Relaxed structures: Cmce Ba5Sb4(100) on I4/mmm Rb2CaH4(001)

1 cell of Ba5Sb4(100) on 4 of Rb2CaH4(001), with [001] along [010]; the film is strained by −1.6% and −2.1% in the plane and +1.2% along its normal. The learned potential PET-MAD placed the film on the substrate, for up to three pairs of terminations. DFT then relaxed up to 6 Å on each side of the interface, with the rest of the substrate held and the rest of the film rigid, and the same atoms of each slab alone.

The interface (30 Ba, 12 Ca, 48 H, 24 Rb and 24 Sb atoms), relaxed in r2SCAN+rVV10:
138
Lattice="8.918 0 0 0 8.918 0 0 0 60.48" pbc="T T F"
H 0 4.451 6.544
H 4.459 4.451 6.544
H 0 8.91 6.544
H 4.459 8.91 6.544
Rb 2.23 2.224 6.641
Rb 6.689 2.224 6.641
Rb 2.23 6.684 6.641
Rb 6.689 6.684 6.641
Ca 4.458 0.001 8.837
Ca 8.917 0.001 8.837
Ca 4.458 4.46 8.837
Ca 8.917 4.46 8.837
H 2.227 0.002 8.854
H 6.686 0.002 8.854
H 0.004 2.231 8.857
H 4.463 2.231 8.857
H 2.227 4.461 8.854
H 6.686 4.461 8.854
H 0.004 6.69 8.857
H 4.463 6.69 8.857
Rb 2.229 2.229 11.01
Rb 6.689 2.229 11.01
Rb 2.229 6.689 11.01
Rb 6.689 6.689 11.01
H 0 0 11.134
H 4.459 0 11.134
H 0 4.459 11.134
H 4.459 4.459 11.134
H 2.229 2.229 13.887
H 6.689 2.229 13.887
H 2.229 6.689 13.887
H 6.689 6.689 13.887
Rb 0 0 14.01
Rb 4.459 0 14.01
Rb 0 4.459 14.01
Rb 4.459 4.459 14.01
H 2.229 0 16.188
H 6.689 0 16.188
H 0 2.229 16.188
Ca 2.229 2.229 16.188
H 4.459 2.229 16.188
Ca 6.689 2.229 16.188
H 2.229 4.459 16.188
H 6.689 4.459 16.188
H 0 6.689 16.188
Ca 2.229 6.689 16.188
H 4.459 6.689 16.188
Ca 6.689 6.689 16.188
Rb 0 0 18.367
Rb 4.459 0 18.367
Rb 0 4.459 18.367
Rb 4.459 4.459 18.367
H 2.229 2.229 18.49
H 6.689 2.229 18.49
H 2.229 6.689 18.49
H 6.689 6.689 18.49
H 0 0 21.243
H 4.459 0 21.243
H 0 4.459 21.243
H 4.459 4.459 21.243
Rb 2.229 2.229 21.366
Rb 6.689 2.229 21.366
Rb 2.229 6.689 21.366
Rb 6.689 6.689 21.366
H 8.908 2.23 23.411
H 4.449 6.684 23.409
Ca 0.003 4.437 23.498
H 2.233 4.431 23.486
Ca 4.463 4.477 23.501
H 6.691 4.484 23.484
Ca 8.91 0.053 23.615
H 4.448 2.2 23.629
H 8.907 6.715 23.624
Ca 4.45 8.861 23.618
H 2.22 0.023 23.654
H 6.68 8.892 23.657
Rb 6.64 2.367 25.617
Rb 2.173 6.544 25.614
Rb 2.343 2.313 25.731
H 8.905 4.268 25.742
Rb 6.807 6.602 25.73
H 4.451 4.647 25.75
H 8.836 0.413 26.1
H 4.369 8.48 26.098
Sb 5.363 2.238 28.931
Sb 0.903 6.62 28.931
Ba 8.441 0.705 29.233
Ba 3.983 8.153 29.218
Ba 2.591 3.853 29.913
Ba 7.049 5.005 29.911
Sb 1.94 1.207 32.215
Sb 6.401 7.648 32.215
Sb 8.85 3.232 32.341
Sb 4.393 5.622 32.342
Ba 5.426 2.092 32.355
Ba 0.97 6.761 32.359
Ba 8.385 0.684 34.942
Ba 2.437 3.714 34.94
Ba 6.893 5.135 34.94
Ba 3.93 8.176 34.943
Sb 5.412 2.197 35.903
Sb 0.953 6.658 35.901
Sb 0.95 2.197 37.726
Sb 5.412 6.657 37.722
Ba 6.893 0.677 38.687
Ba 3.928 3.719 38.682
Ba 8.384 5.142 38.685
Ba 2.441 8.173 38.688
Sb 4.403 1.176 41.317
Ba 0.952 2.199 41.32
Sb 6.419 3.219 41.321
Sb 1.979 5.651 41.322
Ba 5.412 6.655 41.32
Sb 8.843 7.663 41.32
Ba 6.893 0.676 43.955
Ba 3.93 3.717 43.957
Ba 8.385 5.144 43.956
Ba 2.437 8.173 43.954
Sb 0.953 2.199 44.916
Sb 5.412 6.656 44.917
Sb 5.412 2.198 46.736
Sb 0.95 6.656 46.74
Ba 8.384 0.683 47.699
Ba 2.441 3.714 47.702
Ba 6.893 5.136 47.701
Ba 3.928 8.178 47.696
Ba 5.412 2.195 50.276
Ba 0.95 6.656 50.272
Sb 1.967 1.182 50.363
Sb 8.861 3.213 50.362
Sb 4.4 5.645 50.355
Sb 6.426 7.669 50.362
Ba 8.244 0.57 52.897
Ba 2.583 3.83 52.9
Ba 7.038 5.028 52.895
Ba 3.782 8.283 52.902
Sb 5.412 2.196 53.818
Sb 0.95 6.655 53.821

The strained slab of Cmce Ba5Sb4(100) alone (30 Ba and 24 Sb atoms), relaxed in r2SCAN+rVV10:
54
Lattice="8.918 0 0 0 8.918 0 0 0 38.4" pbc="T T F"
Sb 5.405 2.179 6.743
Sb 0.946 6.638 6.743
Ba 8.269 0.583 7.574
Ba 2.543 3.776 7.575
Ba 7.002 5.041 7.576
Ba 3.81 8.232 7.573
Sb 1.958 1.167 10.163
Ba 5.406 2.177 10.223
Sb 8.854 3.191 10.163
Sb 4.394 5.625 10.164
Ba 0.947 6.639 10.226
Sb 6.417 7.649 10.163
Ba 8.38 0.666 12.822
Ba 2.432 3.695 12.819
Ba 6.887 5.116 12.82
Ba 3.924 8.157 12.822
Sb 5.406 2.178 13.783
Sb 0.947 6.639 13.781
Sb 0.945 2.179 15.606
Sb 5.407 6.638 15.602
Ba 6.887 0.658 16.566
Ba 3.923 3.7 16.562
Ba 8.378 5.124 16.564
Ba 2.436 8.154 16.568
Sb 4.398 1.158 19.197
Ba 0.947 2.18 19.2
Sb 6.414 3.2 19.201
Sb 1.974 5.632 19.202
Ba 5.406 6.636 19.2
Sb 8.838 7.645 19.2
Ba 6.887 0.657 21.835
Ba 3.924 3.698 21.837
Ba 8.38 5.125 21.836
Ba 2.432 8.154 21.834
Sb 0.947 2.18 22.796
Sb 5.406 6.637 22.797
Sb 5.407 2.179 24.616
Sb 0.945 6.638 24.62
Ba 8.378 0.665 25.579
Ba 2.436 3.695 25.582
Ba 6.887 5.117 25.581
Ba 3.923 8.159 25.576
Sb 1.962 1.164 28.243
Ba 5.407 2.177 28.155
Sb 8.855 3.194 28.242
Sb 4.394 5.627 28.235
Ba 0.945 6.638 28.152
Sb 6.42 7.65 28.242
Ba 8.239 0.551 30.777
Ba 2.578 3.811 30.78
Ba 7.032 5.01 30.774
Ba 3.777 8.264 30.782
Sb 5.407 2.177 31.698
Sb 0.945 6.636 31.701
